Relaxed structures from a DFT study of Si on Hf's site next to interstitial O in HfZrO4 (Pc); polar orthorhombic phase, Hf and Zr in alternate (001) planes

They can include metastable forms, forms that only their symmetry keeps from distorting, and reference structures, such as a clean host or a free molecule. Many lattices were held, and may come from another functional. Learned potentials proposed many of the starting structures, and made any amorphous part.

A supercell with the defect (15 Hf, 65 O, 1 Si and 16 Zr atoms), relaxed in r2SCAN:
97
Lattice="10.5309 0 -0.0159 -0.0154 5.0511 10.1562 5.2654 -10.1022 -0.008" pbc="T T T"
Hf 5.446 -8.911 0.008
Hf 8.079 -6.198 0
Hf 13.342 -6.244 0.013
Hf 5.442 -3.912 0.025
Hf 10.718 -3.906 -0.014
Hf 2.795 -1.186 0.027
O 11.974 -5.249 1.222
O 6.674 -0.223 1.187
O 9.329 0.157 1.221
O 6.69 -5.237 1.264
O 9.335 -4.856 1.259
O 1.437 -0.137 1.268
O 4.06 0.2 1.262
O 4.061 -4.87 1.354
O 11.256 -2.801 1.668
O 11.231 -7.96 1.819
O 13.864 -7.273 1.784
O 8.579 -7.205 1.795
O 5.952 -2.881 1.794
O 3.311 -2.162 1.81
O 8.585 -2.176 1.774
O 5.913 -7.914 1.851
Zr 7.743 1.115 2.439
Zr 7.733 -3.873 2.542
Zr 5.087 -1.197 2.506
Zr 10.399 -1.188 2.519
Zr 2.466 1.217 2.539
Zr 5.03 -6.248 2.638
Zr 10.379 -6.239 2.574
Zr 12.962 -3.871 2.583
O 11.412 -4.821 3.565
O 6.38 -5.189 3.831
O 8.969 -4.912 3.846
O 6.483 -0.231 3.785
O 1.208 -0.138 3.814
O 3.84 0.192 3.821
O 9.138 0.197 3.769
O 3.661 -4.921 4
O 7.119 -7.866 4.344
O 12.399 -2.736 4.319
O 4.523 -2.199 4.33
O 9.781 -2.185 4.313
O 9.814 -7.289 4.353
O 12.472 -6.816 4.352
O 7.166 -2.84 4.363
O 7.278 1.857 4.433
O 15.005 -7.125 4.542
Hf 8.069 -1.151 5.036
Hf 8.065 -6.243 5.105
Hf 5.455 -3.82 5.092
Hf 10.694 -3.818 5.109
Hf 2.786 -1.147 5.068
Hf 5.379 1.105 5.075
Hf 10.666 1.199 5.057
Si 13.683 -6.056 5.34
O 12.29 -5.1 6.083
O 14.718 -4.967 6.319
O 6.673 -0.22 6.337
O 11.923 -0.188 6.314
O 9.294 0.2 6.315
O 6.776 -5.217 6.369
O 9.437 -4.932 6.364
O 4.043 0.174 6.372
O 3.355 -2.188 6.849
O 8.614 -2.199 6.827
O 8.536 2.97 6.776
O 5.959 -2.897 6.916
O 11.248 -2.884 6.937
O 0.674 2.14 6.894
O 5.942 2.147 6.853
O 3.315 2.843 6.902
Zr 7.778 -3.857 7.641
Zr 13.05 -3.858 7.589
Zr 5.119 -1.189 7.637
Zr 10.356 -1.176 7.602
Zr 2.46 1.153 7.632
Zr 7.731 1.225 7.558
Zr 15.719 -6.27 7.652
Zr 5.104 3.788 7.658
O 11.753 -5.232 8.795
O 6.489 -5.228 8.921
O 9.109 -4.886 8.909
O 14.405 -4.872 8.867
O 6.489 -0.175 8.889
O 11.752 -0.21 8.874
O 3.848 0.183 8.941
O 9.104 0.188 8.864
O 7.165 -2.843 9.445
O 4.535 -2.195 9.428
O 9.787 -2.2 9.413
O 1.874 2.212 9.383
O 7.128 2.206 9.381
O 9.761 2.809 9.368
O 12.443 -2.88 9.463
O 4.518 2.841 9.454
Hf 10.692 -3.88 10.12
Hf 8.071 3.853 10.109

A supercell with the defect (15 Hf, 65 O, 1 Si and 16 Zr atoms), relaxed in HSE06:
97
Lattice="10.5309 0 -0.0159 -0.0154 5.0511 10.1562 5.2654 -10.1022 -0.008" pbc="T T T"
Hf 5.444 -8.905 0.02
Hf 13.338 -6.251 0.025
Hf 8.077 -6.201 0.003
Hf 5.439 -3.912 0.035
Hf 10.716 -3.898 -0.005
Hf 2.788 -1.19 0.042
O 11.983 -5.234 1.223
O 6.685 -0.212 1.189
O 9.336 0.148 1.23
O 6.705 -5.22 1.261
O 9.343 -4.867 1.257
O 1.445 -0.124 1.277
O 4.071 0.185 1.269
O 4.07 -4.883 1.362
O 11.266 -2.784 1.659
O 5.924 -7.899 1.843
O 11.24 -7.944 1.806
O 13.869 -7.286 1.779
O 8.589 -7.223 1.777
O 5.961 -2.866 1.782
O 3.32 -2.176 1.804
O 8.595 -2.19 1.763
Zr 7.737 1.112 2.445
Zr 7.726 -3.873 2.548
Zr 5.084 -1.203 2.516
Zr 10.394 -1.191 2.531
Zr 2.464 1.221 2.55
Zr 10.369 -6.235 2.577
Zr 12.956 -3.87 2.591
Zr 5.024 -6.252 2.65
O 11.393 -4.806 3.556
O 6.359 -5.169 3.822
O 8.946 -4.94 3.831
O 6.47 -0.218 3.785
O 1.193 -0.125 3.817
O 3.827 0.184 3.828
O 9.121 0.185 3.772
O 3.653 -4.926 4
O 7.115 -7.854 4.331
O 9.812 -7.301 4.335
O 7.162 -2.829 4.346
O 12.397 -2.722 4.301
O 4.52 -2.205 4.32
O 9.777 -2.197 4.305
O 12.478 -6.816 4.373
O 7.259 1.883 4.417
O 15.006 -7.132 4.526
Hf 8.069 -1.155 5.046
Hf 8.073 -6.251 5.116
Hf 5.459 -3.813 5.098
Hf 10.711 -3.812 5.119
Hf 2.788 -1.152 5.079
Hf 5.378 1.109 5.085
Hf 10.667 1.204 5.067
Si 13.692 -6.052 5.345
O 12.326 -5.071 6.077
O 14.747 -4.984 6.318
O 6.685 -0.206 6.342
O 11.936 -0.176 6.32
O 9.305 0.194 6.32
O 6.799 -5.203 6.372
O 9.464 -4.949 6.362
O 4.053 0.163 6.382
O 3.372 -2.205 6.837
O 8.628 -2.212 6.816
O 8.549 2.963 6.771
O 5.976 -2.879 6.905
O 11.266 -2.861 6.923
O 0.689 2.157 6.881
O 5.949 2.16 6.851
O 3.327 2.824 6.893
Zr 13.05 -3.854 7.599
Zr 5.119 -1.191 7.648
Zr 10.352 -1.175 7.609
Zr 2.457 1.152 7.642
Zr 7.726 1.232 7.564
Zr 15.721 -6.274 7.662
Zr 7.776 -3.851 7.652
Zr 5.09 3.776 7.681
O 11.734 -5.218 8.79
O 6.473 -5.215 8.924
O 9.09 -4.9 8.912
O 14.39 -4.885 8.868
O 6.473 -0.164 8.89
O 11.735 -0.195 8.874
O 3.832 0.17 8.946
O 9.088 0.177 8.862
O 7.154 -2.832 9.43
O 4.524 -2.208 9.416
O 9.777 -2.212 9.392
O 1.863 2.225 9.368
O 7.116 2.219 9.366
O 4.503 2.827 9.449
O 9.751 2.799 9.356
O 12.432 -2.869 9.451
Hf 10.689 -3.875 10.129
Hf 8.07 3.846 10.118

A supercell with the defect (15 Hf, 65 O, 1 Si and 16 Zr atoms), relaxed in PBEsol:
97
Lattice="10.5309 0 -0.0159 -0.0154 5.0511 10.1562 5.2654 -10.1022 -0.008" pbc="T T T"
Hf 5.446 -8.91 0.006
Hf 8.079 -6.199 -0.002
Hf 13.343 -6.244 0.012
Hf 5.442 -3.913 0.023
Hf 10.719 -3.908 -0.015
Hf 2.794 -1.186 0.028
O 11.973 -5.248 1.228
O 6.672 -0.225 1.194
O 9.327 0.157 1.228
O 6.688 -5.237 1.27
O 9.334 -4.857 1.266
O 1.434 -0.136 1.274
O 4.059 0.199 1.269
O 4.06 -4.87 1.358
O 11.258 -2.8 1.669
O 11.235 -7.955 1.813
O 5.919 -7.91 1.847
O 13.87 -7.275 1.782
O 8.582 -7.208 1.793
O 5.955 -2.879 1.794
O 3.313 -2.164 1.811
O 8.588 -2.178 1.772
Zr 7.74 1.114 2.435
Zr 7.732 -3.874 2.54
Zr 5.084 -1.196 2.506
Zr 10.396 -1.185 2.516
Zr 2.465 1.215 2.537
Zr 5.032 -6.245 2.634
Zr 10.376 -6.237 2.572
Zr 12.959 -3.873 2.581
O 11.416 -4.825 3.569
O 6.388 -5.194 3.834
O 8.973 -4.906 3.849
O 6.482 -0.228 3.788
O 1.207 -0.14 3.816
O 3.838 0.193 3.823
O 9.136 0.198 3.77
O 3.671 -4.913 3.998
O 7.121 -7.871 4.339
O 9.812 -7.286 4.346
O 12.461 -6.818 4.35
O 12.401 -2.741 4.315
O 4.526 -2.192 4.328
O 9.784 -2.18 4.308
O 7.169 -2.841 4.355
O 7.271 1.859 4.421
O 15.009 -7.125 4.533
Hf 8.07 -1.149 5.034
Hf 8.064 -6.243 5.103
Hf 5.458 -3.819 5.088
Hf 10.691 -3.816 5.11
Hf 2.786 -1.148 5.066
Hf 5.376 1.105 5.074
Hf 10.667 1.198 5.055
Si 13.685 -6.056 5.34
O 12.286 -5.095 6.088
O 14.719 -4.961 6.331
O 6.672 -0.218 6.344
O 11.92 -0.188 6.319
O 9.293 0.198 6.321
O 6.773 -5.218 6.376
O 9.431 -4.931 6.373
O 4.04 0.174 6.379
O 3.357 -2.19 6.847
O 8.618 -2.202 6.822
O 8.542 2.962 6.78
O 5.965 -2.892 6.91
O 11.252 -2.88 6.937
O 0.678 2.143 6.891
O 5.944 2.151 6.85
O 3.317 2.839 6.9
Zr 7.775 -3.858 7.638
Zr 13.048 -3.857 7.59
Zr 5.116 -1.187 7.634
Zr 10.353 -1.175 7.6
Zr 2.456 1.151 7.63
Zr 7.725 1.222 7.556
Zr 15.717 -6.271 7.655
Zr 5.097 3.787 7.661
O 11.749 -5.233 8.799
O 6.487 -5.227 8.925
O 9.105 -4.886 8.913
O 14.402 -4.872 8.871
O 6.487 -0.177 8.892
O 11.751 -0.211 8.876
O 3.846 0.185 8.942
O 9.103 0.189 8.867
O 7.166 -2.845 9.439
O 4.535 -2.193 9.421
O 9.786 -2.197 9.407
O 1.874 2.209 9.379
O 7.127 2.202 9.377
O 9.762 2.811 9.368
O 12.443 -2.882 9.459
O 4.517 2.843 9.451
Hf 10.692 -3.881 10.119
Hf 8.07 3.853 10.108

A supercell with the defect (15 Hf, 65 O, 1 Si and 16 Zr atoms), relaxed in RPBE:
97
Lattice="10.5309 0 -0.0159 -0.0154 5.0511 10.1562 5.2654 -10.1022 -0.008" pbc="T T T"
Hf 5.447 -8.913 -0.005
Hf 8.077 -6.198 -0.008
Hf 13.344 -6.242 0.001
Hf 5.442 -3.91 0.013
Hf 2.803 -1.186 0.012
O 11.956 -5.268 1.222
O 6.659 -0.237 1.189
O 9.315 0.167 1.216
O 6.668 -5.256 1.266
O 4.044 -4.857 1.35
O 9.319 -4.843 1.258
O 1.423 -0.151 1.261
O 4.045 0.213 1.256
O 11.247 -2.814 1.684
O 11.218 -7.973 1.84
O 13.857 -7.265 1.795
O 8.565 -7.193 1.816
O 5.941 -2.894 1.814
O 3.302 -2.152 1.824
O 8.574 -2.166 1.793
O 5.902 -7.926 1.869
Zr 7.739 1.114 2.432
Zr 7.729 -3.879 2.53
Zr 5.083 -1.193 2.494
Zr 10.395 -1.184 2.502
Zr 2.461 1.21 2.525
Zr 5.028 -6.243 2.625
Zr 10.374 -6.237 2.562
Zr 12.959 -3.876 2.572
O 11.43 -4.846 3.573
O 6.398 -5.211 3.827
O 8.983 -4.889 3.843
O 1.218 -0.158 3.803
O 6.49 -0.244 3.776
O 3.848 0.207 3.806
O 9.15 0.209 3.757
O 3.671 -4.909 3.993
O 12.473 -6.83 4.344
O 12.416 -2.762 4.336
O 4.537 -2.179 4.341
O 9.799 -2.164 4.323
O 7.136 -7.892 4.357
O 9.824 -7.266 4.366
O 7.182 -2.861 4.375
O 7.31 1.835 4.454
O 15.02 -7.108 4.558
Hf 8.069 -1.151 5.026
Hf 10.665 1.195 5.047
Hf 8.06 -6.24 5.091
Hf 5.452 -3.825 5.08
Hf 10.685 -3.819 5.099
Hf 2.785 -1.145 5.055
Hf 5.379 1.109 5.063
Si 13.679 -6.06 5.342
O 12.251 -5.131 6.102
O 14.69 -4.943 6.326
O 6.66 -0.232 6.335
O 11.907 -0.2 6.309
O 9.282 0.206 6.312
O 6.75 -5.231 6.366
O 9.408 -4.915 6.361
O 4.031 0.189 6.364
O 8.602 -2.189 6.845
O 8.533 2.971 6.796
O 5.946 -2.909 6.929
O 3.338 -2.171 6.87
O 5.935 2.139 6.868
O 11.194 2.126 6.899
O 3.306 2.859 6.92
O 11.232 -2.901 6.959
Zr 10.38 -6.296 7.623
Zr 15.716 -6.266 7.638
Zr 7.775 -3.865 7.627
Zr 13.047 -3.861 7.58
Zr 5.115 -1.185 7.624
Zr 10.355 -1.174 7.593
Zr 2.46 1.153 7.619
Zr 7.73 1.214 7.551
O 11.768 -5.251 8.793
O 6.502 -5.245 8.91
O 9.126 -4.868 8.895
O 14.417 -4.856 8.859
O 6.5 -0.191 8.88
O 11.766 -0.229 8.865
O 3.859 0.2 8.928
O 9.116 0.202 8.856
O 4.556 -2.171 9.44
O 9.808 -2.174 9.434
O 1.899 2.185 9.401
O 7.153 2.179 9.399
O 9.783 2.831 9.383
O 7.187 -2.866 9.457
O 12.464 -2.903 9.476
O 4.547 2.866 9.458
Hf 10.693 -3.881 10.111
Hf 10.706 1.141 10.131
Hf 8.071 3.856 10.1
